Relaxed structures: LiCu3TiTe4

In LiCu3TiTe4, one Te atom in 16 was replaced by S or Bi. All runs used one cell of 36 atoms, in which the atoms and the lattice relaxed.

LiCu3TiTe4 (P-43m), relaxed in r2SCAN+rVV10:
{"group": "P-43m", "cell": {"a": 6.045}, "sites": [["Cu", "3c", 0, 0.5, 0.5], ["Li", "1a", 0, 0, 0], ["Te", "4e", 0.2525, 0.2525, 0.7475], ["Ti", "1b", 0.5, 0.5, 0.5]]}

S substituting for Te in LiCu3TiTe4 (P-43m), 1 in 16, relaxed in r2SCAN:
{"group": "R3m", "cell": {"a": 17.036, "c": 10.557}, "sites": [["Cu", "9b", 0.0825, 0.165, 0.6662], ["Cu", "9b", 0.157, 0.0785, 0.3251], ["Cu", "18c", 0.0012, 0.2506, 0.9987], ["Li", "3a", 0, 0, 0.0493], ["Li", "9b", 0.1674, 0.3348, 0.3361], ["S", "3a", 0, 0, 0.2766], ["Te", "9b", 0.0006, 0.5003, 0.2538], ["Te", "9b", 0.0826, 0.1652, 0.9142], ["Te", "9b", 0.165, 0.0825, 0.5755], ["Te", "18c", 0.0857, 0.4181, 0.913], ["Ti", "3a", 0, 0, 0.4929], ["Ti", "9b", 0.0009, 0.5004, 0.4995]]}

S substituting for Te in LiCu3TiTe4 (P-43m), 1 in 16, relaxed in PBEsol:
{"group": "R3m", "cell": {"a": 16.79, "c": 10.45}, "sites": [["Cu", "9b", 0.0823, 0.1647, 0.6661], ["Cu", "9b", 0.1568, 0.0784, 0.3245], ["Cu", "18c", 0.0015, 0.2507, 0.9987], ["Li", "3a", 0, 0, 0.0506], ["Li", "9b", 0.1675, 0.3349, 0.3377], ["S", "3a", 0, 0, 0.2758], ["Te", "9b", 0.0007, 0.5003, 0.2528], ["Te", "9b", 0.0816, 0.1632, 0.914], ["Te", "9b", 0.1667, 0.0834, 0.5749], ["Te", "18c", 0.0005, 0.2484, 0.2465], ["Ti", "3a", 0, 0, 0.4932], ["Ti", "9b", 0.001, 0.5005, 0.4995]]}

S substituting for Te in LiCu3TiTe4 (P-43m), 1 in 16, relaxed in r2SCAN+rVV10:
{"group": "R3m", "cell": {"a": 16.913, "c": 10.49}, "sites": [["Cu", "9b", 0.0824, 0.1648, 0.6664], ["Cu", "9b", 0.157, 0.0785, 0.3245], ["Cu", "18c", 0.0013, 0.2506, 0.9987], ["Li", "3a", 0, 0, 0.0495], ["Li", "9b", 0.1674, 0.3349, 0.3366], ["S", "3a", 0, 0, 0.2755], ["Te", "9b", 0.0008, 0.5004, 0.2528], ["Te", "9b", 0.082, 0.164, 0.9146], ["Te", "9b", 0.166, 0.083, 0.5755], ["Te", "18c", 0.0852, 0.4184, 0.9134], ["Ti", "3a", 0, 0, 0.493], ["Ti", "9b", 0.0011, 0.5006, 0.4997]]}

Bi substituting for Te in LiCu3TiTe4 (P-43m), 1 in 16, relaxed in r2SCAN:
{"group": "R3m", "cell": {"a": 17.244, "c": 10.545}, "sites": [["Bi", "3a", 0, 0, 0.2446], ["Cu", "9b", 0.0835, 0.1669, 0.6672], ["Cu", "9b", 0.1682, 0.0841, 0.337], ["Cu", "18c", 0.0832, 0.4164, 0.6666], ["Li", "3a", 0, 0, 0.9885], ["Li", "9b", 0.1668, 0.3337, 0.332], ["Te", "9b", 0.0852, 0.1704, 0.9159], ["Te", "9b", 0.1638, 0.0819, 0.5856], ["Te", "9b", 0.1667, 0.3334, 0.587], ["Te", "18c", 0.0853, 0.4157, 0.916], ["Ti", "3a", 0, 0, 0.4978], ["Ti", "9b", 0.1667, 0.3335, 0.833]]}

Bi substituting for Te in LiCu3TiTe4 (P-43m), 1 in 16, relaxed in PBEsol:
{"group": "R3m", "cell": {"a": 17.04, "c": 10.384}, "sites": [["Bi", "3a", 0, 0, 0.2412], ["Cu", "9b", 0.0836, 0.1671, 0.6674], ["Cu", "9b", 0.1683, 0.0841, 0.3373], ["Cu", "18c", 0.0832, 0.4162, 0.6667], ["Li", "3a", 0, 0, 0.9851], ["Li", "9b", 0.1668, 0.3337, 0.3308], ["Te", "9b", 0.0848, 0.1695, 0.9173], ["Te", "9b", 0.1646, 0.0823, 0.5869], ["Te", "9b", 0.1667, 0.3334, 0.5847], ["Te", "18c", 0.0849, 0.4162, 0.9171], ["Ti", "3a", 0, 0, 0.4977], ["Ti", "9b", 0.1668, 0.3335, 0.8332]]}

Bi substituting for Te in LiCu3TiTe4 (P-43m), 1 in 16, relaxed in r2SCAN+rVV10:
{"group": "R3m", "cell": {"a": 17.128, "c": 10.467}, "sites": [["Bi", "3a", 0, 0, 0.243], ["Cu", "9b", 0.0835, 0.167, 0.6672], ["Cu", "9b", 0.1681, 0.0841, 0.3371], ["Cu", "18c", 0.0832, 0.4164, 0.6666], ["Li", "3a", 0, 0, 0.9876], ["Li", "9b", 0.1668, 0.3336, 0.3318], ["Te", "9b", 0.0848, 0.1696, 0.9165], ["Te", "9b", 0.1647, 0.0823, 0.5862], ["Te", "9b", 0.1667, 0.3334, 0.5855], ["Te", "18c", 0.0849, 0.4161, 0.9166], ["Ti", "3a", 0, 0, 0.4977], ["Ti", "9b", 0.1668, 0.3335, 0.833]]}
